Relaxed structures: P21/c Ca3WO6(001) on F-43m ZnTe(110)

3 cells of Ca3WO6(001) on 4 of ZnTe(110), with [010] along [001]; the film is strained by +4.7% and +4.0% in the plane and −2.5% along its normal. The learned potential PET-MAD placed the film on the substrate, for up to three pairs of terminations. DFT then relaxed up to 6 Å on each side of the interface, with the rest of the substrate held and the rest of the film rigid, and the same atoms of each slab alone.

The interface (45 Ca, 90 O, 36 Te, 15 W and 36 Zn atoms), relaxed in r2SCAN+rVV10:
222
Lattice="0 6.0853 0 -17.2119 0 0 0 0 51.2" pbc="T T F"
Te -15.064 4.4 6.621
Te -10.761 4.4 6.621
Te -6.458 4.4 6.621
Te -2.155 4.4 6.621
Zn -12.914 5.62 7.349
Zn -8.611 5.62 7.349
Zn -4.308 5.62 7.349
Zn -0.005 5.62 7.349
Zn -15.062 3.059 8.882
Zn -10.759 3.059 8.882
Zn -6.456 3.059 8.882
Zn -2.153 3.059 8.882
Te -12.912 1.528 8.986
Te -8.609 1.528 8.986
Te -4.306 1.528 8.986
Te -0.003 1.528 8.986
Te -15.06 4.547 11.09
Te -10.757 4.547 11.09
Te -6.454 4.547 11.09
Te -2.151 4.547 11.09
Zn -12.908 6.075 11.133
Zn -8.605 6.075 11.133
Zn -4.302 6.075 11.133
Zn 0.001 6.075 11.133
Te -12.909 1.521 13.256
Te -8.606 1.521 13.256
Te -4.303 1.521 13.256
Te 0 1.521 13.256
Zn -15.06 3.043 13.256
Zn -10.758 3.043 13.256
Zn -6.455 3.043 13.256
Zn -2.151 3.043 13.256
Zn -12.909 0 15.407
Zn -8.606 0 15.407
Zn -4.303 0 15.407
Zn 0 0 15.407
Te -15.06 4.564 15.407
Te -10.758 4.564 15.407
Te -6.455 4.564 15.407
Te -2.151 4.564 15.407
Te -12.909 1.521 17.559
Te -8.606 1.521 17.559
Te -4.303 1.521 17.559
Te 0 1.521 17.559
Zn -15.06 3.043 17.559
Zn -10.758 3.043 17.559
Zn -6.455 3.043 17.559
Zn -2.151 3.043 17.559
Te -15.111 4.617 19.628
Zn -12.912 6.034 19.632
Zn -8.549 6.048 19.644
Te -10.726 4.577 19.661
Te -6.398 4.554 19.73
Zn -4.262 0.06 19.808
Zn -0.064 0.067 19.799
Te -2.16 4.546 19.752
Te -12.925 1.622 21.653
Zn -15.187 3.027 21.679
Te -8.56 1.529 21.765
Zn -10.726 3.018 21.768
Zn -6.346 3.026 21.881
Te -0.015 1.489 22.044
Zn -2.115 3.098 21.98
Te -4.257 1.485 22.085
Zn -12.864 5.728 23.206
Zn -8.66 5.599 23.309
Te -14.955 4.463 23.828
Te -10.822 4.418 23.958
Te -6.543 4.404 24.128
Te -2.041 4.63 24.117
Zn -17.02 6.031 24.386
Zn -4.493 6.068 24.357
O -16.615 0.473 26.194
O -4.785 0.477 26.192
O -10.694 0.453 26.426
Ca -11.202 2.539 26.652
Ca -17.171 2.646 26.654
Ca -5.611 2.552 26.691
O -15.047 3.419 26.743
O -9.071 3.375 26.684
Ca -14.551 5.7 26.741
Ca -8.753 5.703 26.73
O -3.555 3.442 26.775
Ca -2.842 5.699 26.896
O -13.402 1.379 27.825
O -7.555 1.379 27.845
O -1.813 1.479 27.839
O -12.667 3.999 27.99
O -1.212 4.104 28.025
O -6.832 4.004 28.107
Ca -5.7 6.023 28.35
Ca -17.187 0.022 28.416
W -14.271 2.994 28.359
W -8.498 3.022 28.408
W -2.821 3.029 28.415
Ca -11.495 6.033 28.37
O -15.917 2.008 28.792
O -4.384 1.96 28.82
O -10.118 2.053 28.821
O -9.399 4.738 28.913
O -15.203 4.799 28.903
O -3.706 4.761 28.988
O -13.706 2.733 30.189
O -7.896 2.682 30.222
O -2.192 2.724 30.217
Ca -17.152 3.42 30.294
Ca -11.439 3.397 30.318
Ca -5.687 3.409 30.309
Ca -14.444 0.355 30.447
Ca -8.668 0.366 30.439
Ca -2.973 0.374 30.498
O -12.18 5.737 30.519
O -6.412 5.757 30.503
O -0.704 5.754 30.516
O -16.347 1.634 31.741
O -10.609 1.634 31.741
O -4.872 1.634 31.741
O -15.686 5.049 31.916
O -9.949 5.049 31.916
O -4.212 5.049 31.916
W -11.541 0.001 32.295
W -5.803 0.001 32.295
W -0.066 0.001 32.295
Ca -14.41 3.044 32.295
Ca -8.673 3.044 32.295
Ca -2.936 3.044 32.295
O -13.134 1.035 32.672
O -7.396 1.035 32.672
O -1.659 1.035 32.672
O -12.471 4.451 32.844
O -6.734 4.451 32.844
O -0.997 4.451 32.844
O -16.619 0.344 34.069
O -10.882 0.344 34.069
O -5.144 0.344 34.069
Ca -14.356 5.724 34.183
Ca -8.618 5.724 34.183
Ca -2.881 5.724 34.183
Ca -11.623 2.682 34.289
Ca -5.886 2.682 34.289
Ca -0.149 2.682 34.289
O -15.099 3.389 34.406
O -9.362 3.389 34.406
O -3.624 3.389 34.406
O -13.499 1.414 35.623
O -7.762 1.414 35.623
O -2.025 1.414 35.623
O -12.844 4.084 35.797
O -7.107 4.084 35.797
O -1.37 4.084 35.797
Ca -11.567 0.003 36.179
Ca -5.83 0.003 36.179
Ca -0.092 0.003 36.179
W -14.434 3.046 36.181
W -8.697 3.046 36.181
W -2.96 3.046 36.181
O -16.023 2.007 36.56
O -10.286 2.007 36.56
O -4.549 2.007 36.56
O -15.367 4.677 36.734
O -9.629 4.677 36.734
O -3.892 4.677 36.734
O -13.772 2.701 37.954
O -8.035 2.701 37.954
O -2.298 2.701 37.954
Ca -11.51 3.41 38.068
Ca -5.773 3.41 38.068
Ca -0.035 3.41 38.068
Ca -14.516 0.365 38.177
Ca -8.779 0.365 38.177
Ca -3.042 0.365 38.177
O -12.252 5.743 38.29
O -6.515 5.743 38.29
O -0.778 5.743 38.29
O -16.398 1.634 39.511
O -10.66 1.634 39.511
O -4.923 1.634 39.511
O -15.737 5.049 39.686
O -10 5.049 39.686
O -4.263 5.049 39.686
Ca -14.466 3.089 40.005
Ca -8.729 3.089 40.005
Ca -2.992 3.089 40.005
W -11.583 6.077 40.073
W -5.845 6.077 40.073
W -0.108 6.077 40.073
O -13.179 1.085 40.468
O -7.442 1.085 40.468
O -1.704 1.085 40.468
O -12.571 4.472 40.568
O -6.833 4.472 40.568
O -1.096 4.472 40.568
O -16.738 0.251 41.881
O -11.001 0.251 41.881
O -5.263 0.251 41.881
O -15.385 3.478 42.023
O -9.648 3.478 42.023
O -3.911 3.478 42.023
Ca -14.345 5.848 42.008
Ca -8.607 5.848 42.008
Ca -2.87 5.848 42.008
Ca -11.866 2.622 42.129
Ca -6.128 2.622 42.129
Ca -0.391 2.622 42.129
O -13.128 4.207 43.425
O -7.39 4.207 43.425
O -1.653 4.207 43.425
O -13.513 1.585 43.451
O -7.776 1.585 43.451
O -2.038 1.585 43.451
W -14.749 3.08 43.672
W -9.012 3.08 43.672
W -3.274 3.08 43.672
Ca -11.542 5.892 44.047
Ca -5.804 5.892 44.047
Ca -0.067 5.892 44.047
O -16.078 1.885 44.093
O -10.341 1.885 44.093
O -4.604 1.885 44.093
O -15.49 4.47 44.587
O -9.753 4.47 44.587
O -4.015 4.47 44.587

The strained slab of P21/c Ca3WO6(001) alone (45 Ca, 90 O and 15 W atoms), relaxed in r2SCAN+rVV10:
150
Lattice="0 6.0853 0 -17.2119 0 0 0 0 32" pbc="T T F"
O -16.487 0.421 6.907
O -10.75 0.421 6.907
O -5.012 0.421 6.907
O -14.861 3.409 7.163
O -9.124 3.409 7.162
O -3.387 3.409 7.162
Ca -16.974 2.51 7.263
Ca -11.237 2.511 7.263
Ca -5.5 2.51 7.263
Ca -14.542 5.732 7.27
Ca -8.804 5.732 7.27
Ca -3.067 5.732 7.27
O -13.371 1.384 8.384
O -7.633 1.385 8.383
O -1.896 1.385 8.383
O -12.595 3.989 8.578
O -6.858 3.99 8.578
O -1.121 3.99 8.578
W -14.244 3.033 8.902
W -8.507 3.033 8.902
W -2.77 3.033 8.902
Ca -11.507 6.027 8.902
Ca -5.769 6.027 8.902
Ca -0.032 6.027 8.902
O -15.884 2.067 9.313
O -10.147 2.067 9.313
O -4.41 2.067 9.313
O -15.146 4.763 9.413
O -9.409 4.763 9.413
O -3.671 4.763 9.414
O -13.664 2.715 10.718
O -7.927 2.715 10.718
O -2.19 2.715 10.718
Ca -17.167 3.404 10.835
Ca -11.43 3.404 10.835
Ca -5.693 3.404 10.835
Ca -14.43 0.372 10.96
Ca -8.693 0.372 10.96
Ca -2.955 0.372 10.96
O -12.183 5.737 11.041
O -6.446 5.737 11.042
O -0.708 5.737 11.041
O -16.344 1.63 12.257
O -10.607 1.63 12.257
O -4.87 1.63 12.257
O -15.684 5.045 12.432
O -9.946 5.045 12.432
O -4.209 5.045 12.432
Ca -14.408 3.04 12.81
Ca -8.67 3.04 12.81
Ca -2.933 3.04 12.81
W -11.538 6.082 12.81
W -5.801 6.082 12.81
W -0.064 6.082 12.81
O -13.131 1.031 13.188
O -7.394 1.031 13.188
O -1.657 1.031 13.188
O -12.469 4.447 13.359
O -6.731 4.447 13.359
O -0.994 4.447 13.359
O -16.617 0.34 14.584
O -10.879 0.34 14.584
O -5.142 0.34 14.584
Ca -14.353 5.72 14.698
Ca -8.616 5.72 14.698
Ca -2.878 5.72 14.698
Ca -11.621 2.678 14.805
Ca -5.883 2.678 14.805
Ca -0.146 2.678 14.805
O -15.096 3.385 14.922
O -9.359 3.385 14.922
O -3.622 3.385 14.922
O -13.497 1.41 16.139
O -7.76 1.41 16.139
O -2.022 1.41 16.139
O -12.842 4.08 16.312
O -7.104 4.08 16.312
O -1.367 4.08 16.312
W -14.432 3.042 16.696
W -8.694 3.042 16.696
W -2.957 3.042 16.696
Ca -11.564 6.084 16.695
Ca -5.827 6.084 16.695
Ca -0.09 6.084 16.695
O -16.021 2.002 17.076
O -10.284 2.002 17.076
O -4.546 2.002 17.076
O -15.364 4.673 17.25
O -9.627 4.673 17.25
O -3.889 4.673 17.25
O -13.77 2.697 18.469
O -8.032 2.697 18.469
O -2.295 2.697 18.469
Ca -11.507 3.406 18.584
Ca -5.77 3.406 18.584
Ca -0.033 3.406 18.584
Ca -14.514 0.361 18.693
Ca -8.776 0.361 18.693
Ca -3.039 0.361 18.693
O -12.25 5.739 18.805
O -6.513 5.739 18.805
O -0.775 5.739 18.805
O -16.395 1.63 20.027
O -10.658 1.63 20.027
O -4.92 1.63 20.027
O -15.735 5.045 20.202
O -9.997 5.045 20.202
O -4.26 5.045 20.202
Ca -14.464 3.085 20.52
Ca -8.726 3.085 20.52
Ca -2.989 3.085 20.52
W -11.58 6.073 20.588
W -5.843 6.073 20.588
W -0.106 6.073 20.588
O -13.177 1.081 20.984
O -7.439 1.081 20.984
O -1.702 1.081 20.984
O -12.568 4.468 21.084
O -6.831 4.468 21.084
O -1.093 4.468 21.084
O -16.735 0.247 22.396
O -10.998 0.247 22.396
O -5.261 0.247 22.396
O -15.383 3.474 22.539
O -9.645 3.474 22.539
O -3.908 3.474 22.539
Ca -14.342 5.844 22.523
Ca -8.605 5.844 22.523
Ca -2.867 5.844 22.523
Ca -11.863 2.618 22.644
Ca -6.126 2.618 22.644
Ca -0.388 2.618 22.644
O -13.125 4.203 23.94
O -7.388 4.203 23.94
O -1.65 4.203 23.94
O -13.51 1.581 23.967
O -7.773 1.581 23.967
O -2.036 1.581 23.967
W -14.746 3.076 24.188
W -9.009 3.076 24.188
W -3.272 3.076 24.188
O -16.076 1.881 24.609
O -10.338 1.881 24.609
O -4.601 1.881 24.609
Ca -11.539 5.888 24.563
Ca -5.802 5.888 24.563
Ca -0.065 5.888 24.563
O -15.487 4.466 25.103
O -9.75 4.466 25.103
O -4.013 4.466 25.103

The interface (45 Ca, 90 O, 36 Te, 15 W and 36 Zn atoms), relaxed in r2SCAN+rVV10:
222
Lattice="0 6.0853 0 -17.2119 0 0 0 0 51.2" pbc="T T F"
Te -15.064 4.4 6.662
Te -10.761 4.4 6.662
Te -6.458 4.4 6.662
Te -2.155 4.4 6.662
Zn -12.914 5.62 7.39
Zn -8.611 5.62 7.39
Zn -4.308 5.62 7.39
Zn -0.005 5.62 7.39
Zn -15.062 3.059 8.923
Zn -10.759 3.059 8.923
Zn -6.456 3.059 8.923
Zn -2.153 3.059 8.923
Te -12.912 1.528 9.028
Te -8.609 1.528 9.028
Te -4.306 1.528 9.028
Te -0.003 1.528 9.028
Te -15.06 4.547 11.131
Te -10.757 4.547 11.131
Te -6.454 4.547 11.131
Te -2.151 4.547 11.131
Zn -12.908 6.075 11.175
Zn -8.605 6.075 11.175
Zn -4.302 6.075 11.175
Zn 0.001 6.075 11.175
Te -12.909 1.521 13.297
Te -8.606 1.521 13.297
Te -4.303 1.521 13.297
Te 0 1.521 13.297
Zn -15.06 3.043 13.297
Zn -10.758 3.043 13.297
Zn -6.455 3.043 13.297
Zn -2.151 3.043 13.297
Zn -12.909 0 15.449
Zn -8.606 0 15.449
Zn -4.303 0 15.449
Zn 0 0 15.449
Te -15.06 4.564 15.449
Te -10.758 4.564 15.449
Te -6.455 4.564 15.449
Te -2.151 4.564 15.449
Te -12.909 1.521 17.6
Te -8.606 1.521 17.6
Te -4.303 1.521 17.6
Te 0 1.521 17.6
Zn -15.06 3.043 17.6
Zn -10.758 3.043 17.6
Zn -6.455 3.043 17.6
Zn -2.151 3.043 17.6
Te -15.069 4.567 19.742
Te -10.745 4.584 19.746
Zn -4.315 6.053 19.704
Zn -12.899 0.005 19.751
Zn -8.602 0.021 19.753
Zn -0.001 0.005 19.772
Te -2.148 4.55 19.755
Te -6.461 4.56 19.774
Te -4.334 1.532 21.831
Te -12.88 1.603 21.832
Te -8.595 1.599 21.861
Zn -15.098 2.997 21.859
Zn -2.135 2.982 21.871
Te -0.023 1.442 21.997
Zn -10.729 3.148 21.967
Zn -6.47 3.101 21.991
Zn -4.323 5.665 23.472
Zn -12.963 0.001 23.871
Zn -8.49 0.123 23.997
Te -15.02 4.469 24.002
Zn -0.071 5.811 24.032
Te -2.244 4.298 24.122
Te -10.708 4.74 24.074
Te -6.454 4.476 24.262
O -13.107 1.115 25.446
O -8.012 1.326 25.455
O -0.349 0.126 25.999
O -5.606 1.766 26.737
Ca -4.199 3.789 26.716
Ca -9.771 3.904 26.869
Ca -15.869 4.504 26.931
W -7.307 1.181 27.115
O -11.293 2.175 27.086
O -0.061 2.518 27.108
W -13.008 1.481 27.176
W -1.251 1.121 27.251
O -8.184 5.597 27.31
O -2.675 5.859 27.409
O -2.622 2.408 27.545
O -14.369 0.15 27.593
O -14.017 2.939 27.609
O -8.257 2.516 27.917
Ca -4.29 1.087 28.654
O -6.487 0.595 28.827
O -12.274 0.707 28.824
O -0.576 0.575 28.853
Ca -15.704 1.671 28.975
O -4.892 3.886 28.998
Ca -1.632 4.401 29.005
Ca -10.201 1.584 29.12
O -16.446 4.024 29.096
O -10.678 3.992 29.062
Ca -7.209 4.517 29.138
Ca -13.1 4.66 29.101
O -3.374 5.771 30.315
O -14.947 5.898 30.437
O -9.205 5.9 30.391
O -14.293 3.172 30.51
O -2.75 3.122 30.568
O -8.539 3.195 30.585
W -4.371 4.137 30.846
Ca -1.559 1.094 30.912
Ca -13.032 1.166 30.918
Ca -7.252 1.162 30.855
W -15.902 4.248 30.894
W -10.13 4.255 30.867
O -5.973 5.188 31.205
O -11.763 5.232 31.253
O -0.29 5.224 31.295
O -16.828 2.579 31.422
O -11.091 2.579 31.422
O -5.354 2.579 31.422
O -15.234 4.555 32.641
O -9.497 4.555 32.641
O -3.759 4.555 32.641
Ca -12.972 3.847 32.755
Ca -7.234 3.847 32.755
Ca -1.497 3.847 32.755
Ca -15.978 0.806 32.865
Ca -10.241 0.806 32.865
Ca -4.503 0.806 32.865
O -13.714 1.513 32.977
O -7.977 1.513 32.977
O -2.24 1.513 32.977
O -12.122 5.622 34.199
O -6.385 5.622 34.199
O -0.647 5.622 34.199
O -17.199 2.207 34.374
O -11.461 2.207 34.374
O -5.724 2.207 34.374
W -13.053 1.17 34.752
W -7.316 1.17 34.752
W -1.579 1.17 34.752
Ca -15.923 4.212 34.753
Ca -10.186 4.212 34.753
Ca -4.448 4.212 34.753
O -14.646 0.136 35.13
O -8.909 0.136 35.13
O -3.172 0.136 35.13
O -13.984 2.806 35.301
O -8.247 2.806 35.301
O -2.509 2.806 35.301
O -12.395 0.827 36.526
O -6.657 0.827 36.526
O -0.92 0.827 36.526
Ca -15.868 1.533 36.641
Ca -10.131 1.533 36.641
Ca -4.394 1.533 36.641
Ca -13.136 4.574 36.747
Ca -7.399 4.574 36.747
Ca -1.661 4.574 36.747
O -16.612 3.868 36.864
O -10.874 3.868 36.864
O -5.137 3.868 36.864
O -15.012 5.843 38.081
O -9.275 5.843 38.081
O -3.537 5.843 38.081
O -14.357 3.172 38.255
O -8.62 3.172 38.255
O -2.882 3.172 38.255
Ca -13.079 1.168 38.637
Ca -7.342 1.168 38.637
Ca -1.605 1.168 38.637
W -15.947 4.211 38.638
W -10.21 4.211 38.638
W -4.472 4.211 38.638
O -11.799 5.25 39.018
O -6.061 5.25 39.018
O -0.324 5.25 39.018
O -16.879 2.579 39.192
O -11.142 2.579 39.192
O -5.404 2.579 39.192
O -15.298 4.561 40.402
O -9.56 4.561 40.402
O -3.823 4.561 40.402
Ca -13.05 3.834 40.498
Ca -7.313 3.834 40.498
Ca -1.576 3.834 40.498
Ca -16.058 0.806 40.614
Ca -10.321 0.806 40.614
Ca -4.583 0.806 40.614
O -13.822 1.5 40.728
O -8.084 1.5 40.728
O -2.347 1.5 40.728
O -12.339 5.532 42.039
O -6.602 5.532 42.039
O -0.865 5.532 42.039
O -11.604 2.147 42.139
O -5.867 2.147 42.139
O -0.129 2.147 42.139
W -13.246 1.178 42.545
W -7.509 1.178 42.545
W -1.772 1.178 42.545
Ca -15.979 4.263 42.542
Ca -10.241 4.263 42.542
Ca -4.504 4.263 42.542
O -14.893 0.217 42.858
O -9.155 0.217 42.858
O -3.418 0.217 42.858
O -14.117 2.828 43.058
O -8.38 2.828 43.058
O -2.643 2.828 43.058
Ca -16.257 1.691 44.185
Ca -10.52 1.691 44.185
Ca -4.783 1.691 44.185
Ca -12.944 4.561 44.173
Ca -7.207 4.561 44.173
Ca -1.469 4.561 44.173
O -12.644 0.808 44.29
O -6.907 0.808 44.29
O -1.17 0.808 44.29
O -16.731 3.789 44.55
O -10.994 3.789 44.55
O -5.256 3.789 44.55

The strained slab of P21/c Ca3WO6(001) alone (45 Ca, 90 O and 15 W atoms), relaxed in r2SCAN+rVV10:
150
Lattice="0 6.0853 0 -17.2119 0 0 0 0 32" pbc="T T F"
O -11.977 5.809 6.924
O -6.238 5.813 6.921
O -0.503 5.819 6.915
O -17.143 2.327 7.391
O -11.405 2.322 7.388
O -5.669 2.324 7.389
Ca -15.924 4.383 7.428
Ca -10.182 4.377 7.428
Ca -4.445 4.378 7.428
W -12.731 1.124 7.817
W -6.993 1.125 7.817
W -1.257 1.127 7.816
O -13.97 2.617 8.043
O -8.234 2.616 8.042
O -2.498 2.618 8.041
O -14.349 0 8.054
O -2.873 0 8.055
O -8.61 6.084 8.054
Ca -15.621 1.58 9.355
Ca -9.883 1.576 9.356
Ca -4.146 1.577 9.356
O -12.107 0.748 9.472
O -6.369 0.747 9.471
O -0.631 0.746 9.47
Ca -13.13 4.446 9.481
Ca -7.394 4.447 9.484
Ca -1.658 4.45 9.487
O -16.478 3.969 9.596
O -10.741 3.967 9.595
O -5.003 3.968 9.596
O -14.907 5.827 10.909
O -9.168 5.825 10.907
O -3.43 5.825 10.908
O -14.305 3.123 11.021
O -8.567 3.122 11.021
O -2.83 3.121 11.022
W -15.897 4.218 11.409
W -10.16 4.216 11.409
W -4.423 4.217 11.41
Ca -13.021 1.117 11.486
Ca -7.283 1.117 11.486
Ca -1.544 1.118 11.486
O -11.747 5.221 11.813
O -6.01 5.221 11.813
O -0.274 5.221 11.813
O -16.833 2.588 11.971
O -11.096 2.588 11.971
O -5.358 2.588 11.971
O -15.239 4.564 13.191
O -9.501 4.564 13.191
O -3.764 4.564 13.191
Ca -12.976 3.855 13.305
Ca -7.239 3.855 13.305
Ca -1.502 3.855 13.305
Ca -15.983 0.815 13.414
Ca -10.245 0.815 13.414
Ca -4.508 0.815 13.414
O -13.719 1.522 13.527
O -7.982 1.522 13.527
O -2.244 1.522 13.527
O -12.127 5.631 14.748
O -6.389 5.631 14.748
O -0.652 5.631 14.748
O -17.204 2.216 14.923
O -11.466 2.216 14.923
O -5.729 2.216 14.923
W -13.058 1.179 15.302
W -7.321 1.179 15.302
W -1.583 1.179 15.302
Ca -15.928 4.221 15.302
Ca -10.19 4.221 15.302
Ca -4.453 4.221 15.302
O -14.651 0.145 15.679
O -8.914 0.145 15.679
O -3.176 0.145 15.679
O -13.989 2.814 15.851
O -8.251 2.814 15.851
O -2.514 2.814 15.851
O -12.399 0.835 17.076
O -6.662 0.835 17.076
O -0.925 0.835 17.076
Ca -15.873 1.541 17.19
Ca -10.136 1.541 17.19
Ca -4.398 1.541 17.19
Ca -13.141 4.583 17.296
Ca -7.403 4.583 17.296
Ca -1.666 4.583 17.296
O -16.616 3.876 17.414
O -10.879 3.876 17.414
O -5.142 3.876 17.414
O -15.017 5.851 18.63
O -9.279 5.851 18.63
O -3.542 5.851 18.63
O -14.362 3.181 18.804
O -8.624 3.181 18.804
O -2.887 3.181 18.804
Ca -13.084 1.177 19.187
Ca -7.347 1.177 19.187
Ca -1.61 1.177 19.187
W -15.952 4.219 19.188
W -10.214 4.219 19.188
W -4.477 4.219 19.188
O -11.803 5.258 19.567
O -6.066 5.258 19.567
O -0.329 5.258 19.567
O -16.884 2.588 19.742
O -11.146 2.588 19.742
O -5.409 2.588 19.742
Ca -13.055 3.842 21.048
Ca -7.318 3.842 21.048
Ca -1.581 3.842 21.048
O -15.303 4.57 20.951
O -9.565 4.57 20.951
O -3.828 4.57 20.951
Ca -16.063 0.815 21.163
Ca -10.325 0.815 21.163
Ca -4.588 0.815 21.163
O -13.826 1.509 21.278
O -8.089 1.509 21.278
O -2.352 1.509 21.278
O -12.344 5.54 22.588
O -6.607 5.54 22.588
O -0.87 5.54 22.588
O -11.608 2.155 22.688
O -5.871 2.155 22.688
O -0.134 2.155 22.688
W -13.251 1.186 23.095
W -7.514 1.186 23.095
W -1.777 1.186 23.095
Ca -15.983 4.271 23.091
Ca -10.246 4.271 23.091
Ca -4.509 4.271 23.091
O -14.897 0.225 23.408
O -9.16 0.225 23.408
O -3.423 0.225 23.408
O -14.122 2.837 23.608
O -8.385 2.837 23.608
O -2.648 2.837 23.608
Ca -16.262 1.699 24.735
Ca -10.525 1.699 24.735
Ca -4.787 1.699 24.735
Ca -12.948 4.569 24.722
Ca -7.211 4.569 24.722
Ca -1.474 4.569 24.722
O -12.649 0.817 24.84
O -6.912 0.817 24.84
O -1.174 0.817 24.84
O -16.736 3.798 25.099
O -10.998 3.798 25.099
O -5.261 3.798 25.099
